Relaxed structures from a DFT study of As on Si's site at the Si core of the basal 30° Shockley partial in SiC (P63mc)

They can include metastable forms and reference structures, such as a clean host or a free molecule. Learned potentials proposed many of the starting structures, and made any amorphous part.

The defect in the perfect supercell (AsC448Si447, charge -1), relaxed in r2SCAN:
896
Lattice="18.6574 -20.1532 -1.5388 18.6574 20.1532 1.5388 0 0 12.3107" pbc="T T T"
Si 17.766 -17.628 0.001
C 17.767 -15.738 -0.003
Si 15.99 -15.113 -0.002
Si 21.323 -15.112 -0.003
C 15.992 -13.226 0.001
C 21.323 -13.226 0
Si 14.215 -12.595 0.001
Si 19.547 -12.594 0.001
Si 24.878 -12.595 0
C 14.217 -10.701 0.003
C 19.548 -10.7 0.003
C 24.879 -10.701 0.003
Si 10.664 -10.077 0.002
Si 15.994 -10.076 0.002
Si 21.325 -10.076 0.003
Si 26.655 -10.077 0.003
C 10.663 -8.189 0
C 15.993 -8.188 0
C 21.324 -8.188 0.001
C 26.654 -8.189 0.002
Si 7.11 -7.56 -0.001
Si 12.44 -7.558 0
Si 17.77 -7.557 0
Si 23.1 -7.557 0.001
Si 28.43 -7.558 0.001
C 7.107 -5.664 -0.005
C 12.438 -5.663 -0.003
C 17.768 -5.663 -0.002
C 23.099 -5.663 -0.001
C 28.429 -5.663 -0.002
Si 5.334 -5.042 -0.008
Si 10.662 -5.039 -0.004
Si 15.992 -5.039 -0.002
Si 21.322 -5.039 -0.001
Si 26.652 -5.039 -0.001
Si 31.979 -5.04 -0.002
C 5.337 -3.152 -0.002
C 10.663 -3.151 -0.002
C 15.993 -3.151 0
C 21.323 -3.15 0.001
C 26.653 -3.151 0.002
C 31.983 -3.151 0.002
Si 3.577 -2.513 -0.023
Si 8.889 -2.519 -0.001
Si 14.217 -2.519 0
Si 19.547 -2.519 0.001
Si 24.877 -2.519 0.002
Si 30.204 -2.519 0.003
C 3.56 -0.624 0.005
C 8.888 -0.625 0.003
C 14.218 -0.625 0.002
C 19.548 -0.625 0.003
C 24.879 -0.625 0.004
C 30.21 -0.625 0.006
C 35.541 -0.624 0.008
Si 5.343 0.003 0.003
Si 10.666 0 0.002
Si 15.995 -0.001 0.002
Si 21.325 -0.001 0.003
Si 26.655 -0.001 0.004
Si 31.984 0.001 0.005
C 18.659 -18.261 1.54
Si 20.437 -17.629 1.542
C 15.102 -15.738 1.537
C 20.433 -15.738 1.535
Si 18.656 -15.112 1.537
C 13.327 -13.226 1.54
C 18.658 -13.226 1.539
C 23.989 -13.226 1.539
Si 16.881 -12.594 1.54
Si 22.213 -12.594 1.54
C 11.552 -10.701 1.541
C 16.883 -10.701 1.542
C 22.213 -10.701 1.542
Si 13.329 -10.077 1.541
Si 18.659 -10.076 1.541
Si 23.99 -10.076 1.542
C 7.998 -8.189 1.538
C 13.328 -8.189 1.539
C 18.658 -8.188 1.54
C 23.989 -8.188 1.54
C 29.319 -8.189 1.541
Si 9.775 -7.558 1.538
Si 15.105 -7.557 1.539
Si 20.435 -7.557 1.54
Si 25.765 -7.558 1.54
C 9.772 -5.663 1.535
C 15.103 -5.663 1.537
C 20.434 -5.663 1.537
C 25.764 -5.663 1.538
C 31.093 -5.664 1.536
Si 7.997 -5.04 1.534
Si 13.327 -5.039 1.536
Si 18.657 -5.039 1.537
Si 23.987 -5.039 1.538
Si 29.316 -5.039 1.538
C 7.999 -3.151 1.537
C 13.328 -3.151 1.538
C 18.658 -3.151 1.539
C 23.988 -3.15 1.54
C 29.318 -3.151 1.541
Si 6.227 -2.518 1.537
Si 11.552 -2.519 1.538
Si 16.882 -2.519 1.539
Si 22.212 -2.519 1.54
Si 27.541 -2.519 1.541
Si 32.864 -2.518 1.542
C 0.893 -0.584 1.547
C 6.224 -0.624 1.543
C 11.553 -0.625 1.541
C 16.883 -0.625 1.541
C 22.213 -0.625 1.542
C 27.544 -0.625 1.543
C 32.875 -0.624 1.546
Si 2.697 0.017 1.544
Si 8.003 0.001 1.542
Si 13.33 -0.001 1.541
Si 18.66 -0.001 1.541
Si 23.99 -0.001 1.542
Si 29.32 0 1.544
Si 34.646 0.006 1.545
C 2.667 1.893 1.54
C 7.998 1.889 1.539
C 13.329 1.888 1.539
C 18.659 1.887 1.54
C 23.989 1.888 1.541
C 29.319 1.888 1.542
C 34.65 1.89 1.542
Si 4.449 2.524 1.538
Si 9.776 2.519 1.538
Si 15.105 2.518 1.539
Si 20.435 2.518 1.54
Si 25.765 2.518 1.54
Si 31.095 2.52 1.541
C 4.441 4.415 1.535
C 9.772 4.414 1.536
C 15.103 4.413 1.537
C 20.434 4.413 1.537
C 25.764 4.413 1.538
C 31.094 4.414 1.537
Si 7.996 5.039 1.536
Si 13.326 5.037 1.537
Si 18.657 5.036 1.537
Si 23.988 5.036 1.538
Si 29.317 5.038 1.538
C 7.997 6.927 1.539
C 13.327 6.926 1.539
C 18.658 6.925 1.539
C 23.989 6.925 1.539
C 29.319 6.926 1.54
Si 11.551 7.557 1.54
Si 16.881 7.555 1.54
Si 22.212 7.555 1.539
Si 27.543 7.557 1.54
C 11.552 9.451 1.542
C 16.883 9.45 1.542
C 22.214 9.45 1.542
C 27.544 9.451 1.541
Si 13.328 10.074 1.542
Si 18.659 10.07 1.542
Si 23.991 10.073 1.541
C 13.327 11.964 1.541
C 18.658 11.962 1.539
C 23.99 11.963 1.538
Si 15.102 12.592 1.539
Si 20.436 12.585 1.536
C 15.101 14.489 1.535
C 20.432 14.487 1.532
Si 18.652 15.079 1.529
C 18.638 16.986 1.507
Si 16.851 17.641 1.537
Si 18.647 -20.136 1.569
Si 17.767 -17.629 3.082
C 17.767 -15.738 3.075
Si 15.99 -15.113 3.076
Si 21.323 -15.113 3.075
C 15.992 -13.226 3.078
C 21.323 -13.226 3.078
Si 14.215 -12.595 3.079
Si 19.547 -12.594 3.079
Si 24.878 -12.595 3.078
C 14.217 -10.701 3.08
C 19.548 -10.7 3.08
C 24.879 -10.701 3.081
Si 10.664 -10.077 3.08
Si 15.994 -10.076 3.08
Si 21.325 -10.076 3.08
Si 26.655 -10.077 3.081
C 10.663 -8.189 3.078
C 15.993 -8.188 3.078
C 21.324 -8.188 3.079
C 26.654 -8.189 3.079
Si 7.11 -7.56 3.077
Si 12.44 -7.558 3.077
Si 17.77 -7.557 3.078
Si 23.1 -7.557 3.079
Si 28.43 -7.558 3.079
C 7.107 -5.664 3.073
C 12.438 -5.663 3.075
C 17.768 -5.663 3.076
C 23.099 -5.663 3.076
C 28.429 -5.663 3.076
Si 5.334 -5.043 3.075
Si 10.662 -5.039 3.074
Si 15.992 -5.039 3.076
Si 21.322 -5.039 3.077
Si 26.652 -5.039 3.077
Si 31.979 -5.04 3.076
C 5.336 -3.152 3.075
C 10.663 -3.151 3.076
C 15.993 -3.151 3.077
C 21.323 -3.15 3.079
C 26.653 -3.15 3.08
C 31.982 -3.151 3.081
Si 3.576 -2.512 3.099
Si 8.889 -2.519 3.077
Si 14.217 -2.519 3.077
Si 19.547 -2.519 3.078
Si 24.876 -2.519 3.08
Si 30.204 -2.519 3.081
C 3.559 -0.624 3.085
C 8.888 -0.625 3.081
C 14.218 -0.625 3.08
C 19.548 -0.625 3.08
C 24.879 -0.625 3.081
C 30.209 -0.625 3.083
C 35.54 -0.624 3.085
Si 5.343 0.003 3.083
Si 10.666 0 3.08
Si 15.995 -0.001 3.08
Si 21.325 -0.001 3.08
Si 26.655 -0.001 3.082
Si 31.984 0.002 3.084
C 5.333 1.889 3.078
C 10.663 1.888 3.078
C 15.994 1.887 3.078
C 21.324 1.887 3.079
C 26.654 1.888 3.08
C 31.984 1.889 3.081
Si 7.112 2.521 3.077
Si 12.44 2.519 3.077
Si 17.77 2.518 3.078
Si 23.1 2.518 3.079
Si 28.43 2.519 3.08
Si 33.759 2.522 3.08
C 7.107 4.414 3.074
C 12.438 4.413 3.075
C 17.768 4.413 3.076
C 23.099 4.413 3.076
C 28.429 4.413 3.076
Si 5.331 5.04 3.075
Si 10.661 5.038 3.075
Si 15.992 5.036 3.076
Si 21.322 5.036 3.076
Si 26.653 5.037 3.077
Si 31.982 5.039 3.076
C 10.662 6.926 3.078
C 15.993 6.925 3.078
C 21.324 6.925 3.078
C 26.654 6.926 3.078
Si 8.886 7.558 3.078
Si 14.216 7.556 3.079
Si 19.547 7.555 3.079
Si 24.878 7.556 3.079
Si 30.207 7.558 3.079
C 8.887 9.452 3.081
C 14.217 9.451 3.081
C 19.549 9.45 3.081
C 24.879 9.451 3.08
Si 10.663 10.075 3.081
Si 15.993 10.072 3.081
Si 21.326 10.071 3.081
Si 26.656 10.075 3.08
C 15.992 11.963 3.079
C 21.325 11.963 3.078
Si 12.437 12.594 3.079
Si 17.767 12.585 3.078
Si 23.104 12.588 3.077
C 17.765 14.486 3.072
C 23.102 14.488 3.072
Si 15.984 15.11 3.075
Si 21.329 15.08 3.071
C 15.99 17.002 3.08
C 21.364 16.986 3.075
As 19.548 17.632 3.081
Si 18.658 -20.149 4.628
C 18.659 -18.263 4.618
Si 20.436 -17.631 4.618
C 15.102 -15.739 4.614
C 20.433 -15.738 4.613
Si 18.657 -15.113 4.614
C 13.327 -13.226 4.617
C 18.658 -13.226 4.617
C 23.989 -13.226 4.616
Si 16.881 -12.594 4.618
Si 22.213 -12.594 4.617
C 11.552 -10.701 4.619
C 16.883 -10.701 4.619
C 22.213 -10.701 4.619
Si 13.329 -10.077 4.619
Si 18.659 -10.076 4.619
Si 23.99 -10.076 4.619
C 7.998 -8.189 4.616
C 13.328 -8.189 4.617
C 18.658 -8.188 4.617
C 23.989 -8.188 4.618
C 29.319 -8.189 4.618
Si 9.775 -7.558 4.616
Si 15.105 -7.558 4.617
Si 20.435 -7.557 4.617
Si 25.765 -7.558 4.618
C 9.772 -5.663 4.613
C 15.103 -5.663 4.614
C 20.434 -5.663 4.615
C 25.764 -5.663 4.615
C 31.094 -5.664 4.614
Si 7.997 -5.04 4.613
Si 13.327 -5.039 4.614
Si 18.657 -5.039 4.615
Si 23.987 -5.039 4.616
Si 29.316 -5.039 4.615
C 7.999 -3.151 4.614
C 13.328 -3.151 4.615
C 18.658 -3.151 4.617
C 23.988 -3.15 4.618
C 29.318 -3.151 4.619
Si 6.227 -2.519 4.619
Si 11.552 -2.519 4.616
Si 16.882 -2.519 4.617
Si 22.212 -2.519 4.618
Si 27.541 -2.519 4.619
Si 32.865 -2.519 4.622
C 0.894 -0.624 4.625
C 6.224 -0.625 4.621
C 11.553 -0.625 4.619
C 16.883 -0.625 4.619
C 22.213 -0.625 4.62
C 27.544 -0.625 4.621
C 32.875 -0.625 4.623
Si 2.672 0.007 4.626
Si 8.002 0.001 4.62
Si 13.33 -0.001 4.618
Si 18.66 -0.001 4.619
Si 23.99 -0.001 4.62
Si 29.32 0 4.622
Si 34.647 0.004 4.628
C 2.667 1.89 4.618
C 7.998 1.888 4.616
C 13.329 1.888 4.617
C 18.659 1.887 4.617
C 23.989 1.887 4.618
C 29.319 1.888 4.619
C 34.65 1.889 4.619
Si 4.446 2.522 4.617
Si 9.776 2.519 4.616
Si 15.105 2.518 4.616
Si 20.435 2.518 4.617
Si 25.765 2.518 4.618
Si 31.095 2.52 4.619
C 4.441 4.415 4.613
C 9.772 4.414 4.614
C 15.103 4.413 4.614
C 20.434 4.413 4.615
C 25.764 4.413 4.615
C 31.094 4.414 4.615
Si 7.996 5.039 4.614
Si 13.326 5.037 4.615
Si 18.657 5.036 4.615
Si 23.988 5.036 4.615
Si 29.317 5.038 4.616
C 7.997 6.927 4.617
C 13.327 6.925 4.617
C 18.658 6.925 4.617
C 23.989 6.925 4.617
C 29.319 6.926 4.617
Si 11.551 7.557 4.617
Si 16.881 7.555 4.617
Si 22.212 7.555 4.617
Si 27.543 7.557 4.617
C 11.552 9.451 4.62
C 16.883 9.45 4.62
C 22.214 9.45 4.62
C 27.544 9.451 4.619
Si 13.328 10.074 4.62
Si 18.659 10.071 4.62
Si 23.991 10.073 4.619
C 13.327 11.964 4.618
C 18.658 11.963 4.618
C 23.99 11.963 4.617
Si 15.102 12.592 4.617
Si 20.436 12.585 4.617
C 15.101 14.489 4.613
C 20.432 14.488 4.611
Si 18.651 15.08 4.618
Si 16.849 17.64 4.625
C 18.635 16.986 4.652
C 23.098 14.489 6.15
Si 17.768 -17.631 6.157
C 17.767 -15.738 6.152
Si 15.99 -15.113 6.154
Si 21.323 -15.113 6.152
C 15.992 -13.226 6.156
C 21.323 -13.226 6.155
Si 14.215 -12.595 6.156
Si 19.547 -12.594 6.156
Si 24.878 -12.595 6.156
C 14.217 -10.701 6.158
C 19.548 -10.7 6.158
C 24.879 -10.701 6.158
Si 10.663 -10.077 6.157
Si 15.994 -10.076 6.158
Si 21.325 -10.076 6.158
Si 26.655 -10.077 6.158
C 10.663 -8.189 6.155
C 15.993 -8.188 6.156
C 21.324 -8.188 6.157
C 26.654 -8.189 6.157
Si 7.11 -7.559 6.154
Si 12.44 -7.558 6.155
Si 17.77 -7.557 6.156
Si 23.1 -7.557 6.156
Si 28.43 -7.558 6.157
C 7.106 -5.663 6.15
C 12.438 -5.663 6.152
C 17.768 -5.663 6.154
C 23.099 -5.663 6.154
C 28.429 -5.663 6.154
Si 5.332 -5.04 6.152
Si 10.662 -5.039 6.152
Si 15.992 -5.039 6.153
Si 21.322 -5.039 6.154
Si 26.652 -5.039 6.155
Si 31.98 -5.04 6.154
C 5.333 -3.151 6.153
C 10.663 -3.151 6.154
C 15.993 -3.151 6.155
C 21.323 -3.15 6.156
C 26.653 -3.15 6.157
C 31.982 -3.151 6.159
Si 3.56 -2.518 6.16
Si 8.888 -2.519 6.155
Si 14.217 -2.519 6.155
Si 19.547 -2.519 6.156
Si 24.876 -2.519 6.157
Si 30.204 -2.519 6.159
C 3.558 -0.624 6.161
C 8.888 -0.625 6.158
C 14.218 -0.625 6.158
C 19.548 -0.625 6.158
C 24.878 -0.625 6.159
C 30.209 -0.625 6.161
C 35.541 -0.624 6.163
Si 5.337 0.002 6.16
Si 10.666 0 6.157
Si 15.995 -0.001 6.157
Si 21.325 -0.001 6.158
Si 26.655 -0.001 6.159
Si 31.984 0.001 6.162
C 5.333 1.889 6.155
C 10.663 1.888 6.155
C 15.994 1.887 6.156
C 21.324 1.887 6.157
C 26.654 1.888 6.158
C 31.984 1.889 6.158
Si 7.111 2.52 6.155
Si 12.44 2.519 6.155
Si 17.77 2.518 6.156
Si 23.1 2.518 6.157
Si 28.43 2.519 6.157
Si 33.759 2.521 6.158
C 7.107 4.414 6.152
C 12.438 4.413 6.153
C 17.768 4.413 6.154
C 23.099 4.413 6.154
C 28.429 4.413 6.154
Si 5.331 5.04 6.153
Si 10.661 5.038 6.153
Si 15.992 5.036 6.154
Si 21.322 5.036 6.154
Si 26.653 5.037 6.154
Si 31.982 5.039 6.154
C 10.662 6.926 6.155
C 15.993 6.925 6.156
C 21.323 6.925 6.156
C 26.654 6.926 6.156
Si 8.886 7.558 6.156
Si 14.216 7.556 6.156
Si 19.547 7.555 6.156
Si 24.878 7.556 6.156
Si 30.207 7.558 6.156
C 19.549 9.45 6.159
C 8.887 9.452 6.159
C 14.217 9.451 6.159
C 24.879 9.451 6.158
Si 10.663 10.075 6.159
Si 15.993 10.073 6.159
Si 21.326 10.072 6.159
Si 26.656 10.075 6.158
C 15.992 11.963 6.157
C 21.324 11.963 6.156
Si 12.438 12.594 6.157
Si 17.767 12.588 6.158
Si 23.102 12.592 6.155
C 17.764 14.487 6.154
Si 15.985 15.111 6.154
Si 21.324 15.11 6.154
C 15.988 17.001 6.161
C 21.323 17.003 6.154
Si 19.556 17.641 6.184
C 18.659 -18.263 7.696
Si 20.436 -17.631 7.693
C 15.102 -15.739 7.692
C 20.433 -15.738 7.691
Si 18.657 -15.112 7.691
C 13.327 -13.226 7.695
C 18.658 -13.226 7.695
C 23.989 -13.226 7.694
Si 16.881 -12.594 7.695
Si 22.213 -12.594 7.695
C 11.552 -10.701 7.697
C 16.883 -10.701 7.697
C 22.213 -10.701 7.697
Si 13.329 -10.077 7.696
Si 18.659 -10.076 7.697
Si 23.99 -10.076 7.697
C 7.998 -8.189 7.694
C 13.328 -8.189 7.694
C 18.658 -8.188 7.695
C 23.989 -8.188 7.696
C 29.319 -8.189 7.696
Si 9.775 -7.558 7.693
Si 15.105 -7.557 7.694
Si 20.435 -7.557 7.695
Si 25.765 -7.558 7.695
C 9.772 -5.663 7.69
C 15.103 -5.663 7.692
C 20.434 -5.663 7.693
C 25.764 -5.663 7.693
C 31.093 -5.664 7.692
Si 7.997 -5.039 7.69
Si 13.327 -5.039 7.692
Si 18.657 -5.039 7.693
Si 23.987 -5.039 7.693
Si 29.316 -5.039 7.693
C 7.998 -3.151 7.692
C 13.328 -3.151 7.693
C 18.658 -3.151 7.694
C 23.988 -3.15 7.696
C 29.318 -3.151 7.697
Si 6.224 -2.519 7.693
Si 11.552 -2.519 7.693
Si 16.882 -2.519 7.694
Si 22.212 -2.519 7.695
Si 27.541 -2.519 7.697
Si 32.87 -2.519 7.697
C 0.893 -0.625 7.701
C 6.223 -0.625 7.698
C 11.553 -0.625 7.697
C 16.883 -0.625 7.696
C 22.213 -0.625 7.697
C 27.544 -0.625 7.699
C 32.875 -0.625 7.701
Si 2.67 0.003 7.699
Si 8.001 0.001 7.697
Si 13.33 -0.001 7.696
Si 18.66 -0.001 7.696
Si 23.99 -0.001 7.697
Si 29.319 0 7.699
Si 34.649 0.002 7.701
C 2.667 1.889 7.695
C 7.998 1.888 7.694
C 13.329 1.888 7.694
C 18.659 1.887 7.695
C 23.989 1.887 7.696
C 29.319 1.888 7.697
C 34.65 1.889 7.697
Si 4.445 2.521 7.694
Si 9.775 2.519 7.694
Si 15.105 2.518 7.694
Si 20.435 2.518 7.695
Si 25.765 2.518 7.696
Si 31.095 2.52 7.697
C 4.441 4.415 7.691
C 9.772 4.414 7.691
C 15.103 4.413 7.692
C 20.434 4.413 7.693
C 25.764 4.413 7.693
C 31.094 4.414 7.693
Si 7.996 5.038 7.691
Si 13.326 5.037 7.692
Si 18.657 5.036 7.693
Si 23.988 5.036 7.693
Si 29.317 5.038 7.693
C 7.997 6.927 7.694
C 13.327 6.926 7.694
C 18.658 6.925 7.695
C 23.989 6.925 7.695
C 29.319 6.926 7.695
Si 11.551 7.557 7.695
Si 16.881 7.555 7.695
Si 22.212 7.555 7.695
Si 27.543 7.557 7.695
C 11.552 9.451 7.698
C 16.883 9.45 7.698
C 22.214 9.45 7.697
C 27.544 9.451 7.697
Si 13.328 10.075 7.698
Si 18.66 10.072 7.698
Si 23.991 10.074 7.697
C 13.327 11.964 7.696
C 18.659 11.962 7.696
C 23.99 11.964 7.694
Si 15.102 12.593 7.695
Si 20.435 12.592 7.694
C 15.101 14.489 7.691
C 20.432 14.489 7.688
Si 18.656 15.109 7.693
C 18.654 17 7.697
Si 16.877 17.636 7.7
Si 17.767 -17.628 9.231
C 17.767 -15.737 9.23
Si 15.99 -15.113 9.231
Si 21.323 -15.113 9.229
C 15.992 -13.226 9.234
C 21.323 -13.226 9.233
Si 14.215 -12.595 9.234
Si 19.547 -12.594 9.234
Si 24.878 -12.595 9.233
C 14.217 -10.701 9.236
C 19.548 -10.7 9.236
C 24.879 -10.701 9.236
Si 10.664 -10.077 9.235
Si 15.994 -10.076 9.235
Si 21.325 -10.076 9.236
Si 26.655 -10.077 9.236
C 10.663 -8.189 9.233
C 15.993 -8.188 9.233
C 21.324 -8.188 9.234
C 26.654 -8.189 9.235
Si 7.11 -7.559 9.232
Si 12.44 -7.558 9.233
Si 17.77 -7.557 9.233
Si 23.1 -7.557 9.234
Si 28.43 -7.558 9.234
C 7.106 -5.663 9.228
C 12.438 -5.663 9.23
C 17.768 -5.663 9.231
C 23.099 -5.663 9.232
C 28.429 -5.663 9.232
Si 5.332 -5.04 9.227
Si 10.662 -5.039 9.229
Si 15.992 -5.039 9.231
Si 21.322 -5.039 9.232
Si 26.652 -5.039 9.232
Si 31.98 -5.04 9.231
C 5.333 -3.151 9.231
C 10.664 -3.151 9.231
C 15.993 -3.151 9.233
C 21.323 -3.15 9.234
C 26.653 -3.151 9.235
C 31.983 -3.151 9.235
Si 3.561 -2.518 9.228
Si 8.889 -2.519 9.231
Si 14.217 -2.519 9.233
Si 19.547 -2.519 9.234
Si 24.876 -2.519 9.235
Si 30.205 -2.519 9.236
C 3.559 -0.624 9.239
C 8.888 -0.625 9.236
C 14.218 -0.625 9.235
C 19.548 -0.625 9.236
C 24.878 -0.625 9.237
C 30.209 -0.625 9.239
C 35.541 -0.624 9.24
Si 0.001 0.004 9.234
Si 5.337 0.002 9.236
Si 10.666 0 9.235
Si 15.995 -0.001 9.235
Si 21.325 -0.001 9.236
Si 26.655 -0.001 9.237
Si 31.984 0.001 9.238
C 5.333 1.889 9.233
C 10.663 1.888 9.233
C 15.994 1.887 9.233
C 21.324 1.887 9.234
C 26.654 1.888 9.235
C 31.984 1.889 9.236
Si 7.111 2.52 9.232
Si 12.44 2.519 9.233
Si 17.77 2.518 9.233
Si 23.1 2.518 9.234
Si 28.43 2.519 9.235
Si 33.759 2.521 9.234
C 7.107 4.414 9.23
C 12.438 4.413 9.23
C 17.768 4.413 9.231
C 23.099 4.413 9.232
C 28.429 4.413 9.232
Si 5.331 5.04 9.23
Si 10.661 5.038 9.231
Si 15.992 5.036 9.231
Si 21.322 5.036 9.232
Si 26.653 5.037 9.232
Si 31.982 5.039 9.232
C 10.662 6.926 9.233
C 15.993 6.925 9.233
C 21.323 6.925 9.233
C 26.654 6.926 9.234
Si 8.886 7.558 9.233
Si 14.216 7.556 9.234
Si 19.547 7.555 9.234
Si 24.878 7.556 9.234
Si 30.207 7.558 9.234
C 19.549 9.45 9.237
C 8.887 9.452 9.236
C 14.217 9.451 9.237
C 24.879 9.451 9.236
Si 10.663 10.075 9.236
Si 15.994 10.073 9.236
Si 21.325 10.073 9.236
Si 26.656 10.075 9.235
C 15.992 11.963 9.234
C 21.324 11.963 9.233
Si 12.437 12.594 9.234
Si 17.768 12.591 9.233
Si 23.101 12.593 9.232
C 17.766 14.488 9.228
C 23.098 14.489 9.227
Si 15.988 15.113 9.23
Si 21.323 15.112 9.228
C 15.991 17.002 9.235
C 21.323 17.002 9.232
Si 19.549 17.635 9.235
Si 18.647 -20.135 10.755
C 18.659 -18.26 10.774
Si 20.437 -17.628 10.769
C 15.102 -15.738 10.77
C 20.433 -15.738 10.768
Si 18.656 -15.112 10.769
C 13.327 -13.226 10.773
C 18.658 -13.226 10.772
C 23.989 -13.226 10.772
Si 16.881 -12.594 10.773
Si 22.213 -12.594 10.772
C 11.552 -10.701 10.774
C 16.883 -10.701 10.775
C 22.213 -10.701 10.775
Si 13.329 -10.077 10.774
Si 18.659 -10.076 10.774
Si 23.99 -10.076 10.775
C 7.998 -8.189 10.771
C 13.328 -8.189 10.772
C 18.658 -8.188 10.773
C 23.989 -8.188 10.773
C 29.319 -8.189 10.774
Si 9.775 -7.558 10.771
Si 15.105 -7.557 10.772
Si 20.435 -7.557 10.773
Si 25.765 -7.558 10.773
C 9.772 -5.663 10.768
C 15.103 -5.663 10.77
C 20.434 -5.663 10.77
C 25.764 -5.663 10.771
C 31.094 -5.664 10.769
Si 7.997 -5.04 10.767
Si 13.327 -5.039 10.769
Si 18.657 -5.039 10.77
Si 23.987 -5.039 10.771
Si 29.316 -5.039 10.771
C 7.999 -3.151 10.769
C 13.328 -3.151 10.771
C 18.658 -3.151 10.772
C 23.988 -3.15 10.773
C 29.318 -3.151 10.774
Si 6.228 -2.518 10.767
Si 11.552 -2.519 10.771
Si 16.882 -2.519 10.772
Si 22.212 -2.519 10.773
Si 27.541 -2.519 10.774
Si 32.866 -2.519 10.773
C 0.894 -0.624 10.778
C 6.224 -0.625 10.776
C 11.553 -0.625 10.774
C 16.883 -0.625 10.774
C 22.213 -0.625 10.775
C 27.544 -0.625 10.777
C 32.875 -0.625 10.778
Si 2.672 0.007 10.773
Si 8.002 0.001 10.774
Si 13.33 -0.001 10.774
Si 18.66 -0.001 10.774
Si 23.99 -0.001 10.775
Si 29.32 0 10.777
Si 34.647 0.004 10.774
C 2.667 1.89 10.773
C 7.998 1.888 10.771
C 13.329 1.888 10.772
C 18.659 1.887 10.773
C 23.989 1.887 10.774
C 29.319 1.888 10.775
C 34.65 1.889 10.774
Si 4.446 2.522 10.77
Si 9.776 2.519 10.771
Si 15.105 2.518 10.772
Si 20.435 2.518 10.773
Si 25.765 2.518 10.774
Si 31.095 2.52 10.774
C 4.441 4.415 10.768
C 9.772 4.414 10.769
C 15.103 4.413 10.77
C 20.434 4.413 10.77
C 25.764 4.413 10.771
C 31.094 4.414 10.77
Si 7.996 5.039 10.769
Si 13.326 5.037 10.77
Si 18.657 5.036 10.77
Si 23.988 5.036 10.771
Si 29.317 5.038 10.771
C 7.997 6.927 10.772
C 13.327 6.926 10.772
C 18.658 6.925 10.772
C 23.989 6.925 10.772
C 29.319 6.926 10.773
Si 11.551 7.557 10.773
Si 16.881 7.555 10.773
Si 22.212 7.555 10.773
Si 27.543 7.557 10.773
C 11.552 9.451 10.775
C 16.883 9.45 10.775
C 22.214 9.45 10.775
C 27.544 9.451 10.774
Si 13.328 10.074 10.775
Si 18.66 10.072 10.775
Si 23.991 10.074 10.774
C 13.327 11.963 10.774
C 18.659 11.962 10.772
C 23.99 11.964 10.771
Si 15.102 12.593 10.772
Si 20.435 12.591 10.77
C 15.101 14.489 10.768
C 20.432 14.489 10.766
Si 18.656 15.109 10.765
C 18.655 17 10.771
Si 16.878 17.635 10.772
C 5.333 1.889 12.311
C 10.663 1.888 12.31
C 15.994 1.887 12.311
C 21.324 1.887 12.312
C 26.654 1.888 12.313
C 31.985 1.889 12.314
Si 7.112 2.521 12.31
Si 12.44 2.519 12.31
Si 17.77 2.518 12.311
Si 23.1 2.518 12.312
Si 28.43 2.519 12.313
Si 33.759 2.522 12.312
C 7.107 4.414 12.307
C 12.438 4.413 12.308
C 17.768 4.413 12.309
C 23.099 4.413 12.309
C 28.429 4.413 12.309
Si 5.331 5.04 12.307
Si 10.661 5.038 12.308
Si 15.992 5.036 12.309
Si 21.322 5.036 12.309
Si 26.653 5.037 12.31
Si 31.982 5.039 12.309
C 10.662 6.926 12.311
C 15.993 6.925 12.311
C 21.324 6.925 12.311
C 26.654 6.926 12.311
Si 8.886 7.558 12.311
Si 14.216 7.556 12.312
Si 19.547 7.555 12.311
Si 24.878 7.556 12.311
Si 30.207 7.558 12.312
C 19.549 9.45 12.314
C 8.887 9.452 12.314
C 14.217 9.451 12.314
C 24.879 9.451 12.313
Si 10.663 10.075 12.314
Si 15.993 10.073 12.314
Si 21.326 10.072 12.313
Si 26.656 10.075 12.313
C 15.992 11.963 12.312
C 21.325 11.963 12.31
Si 12.438 12.594 12.312
Si 17.767 12.587 12.308
Si 23.102 12.592 12.309
C 17.764 14.487 12.302
C 23.098 14.489 12.305
Si 15.985 15.11 12.306
Si 21.325 15.11 12.302
C 15.99 17 12.31
C 21.325 17.002 12.309
Si 19.558 17.641 12.285
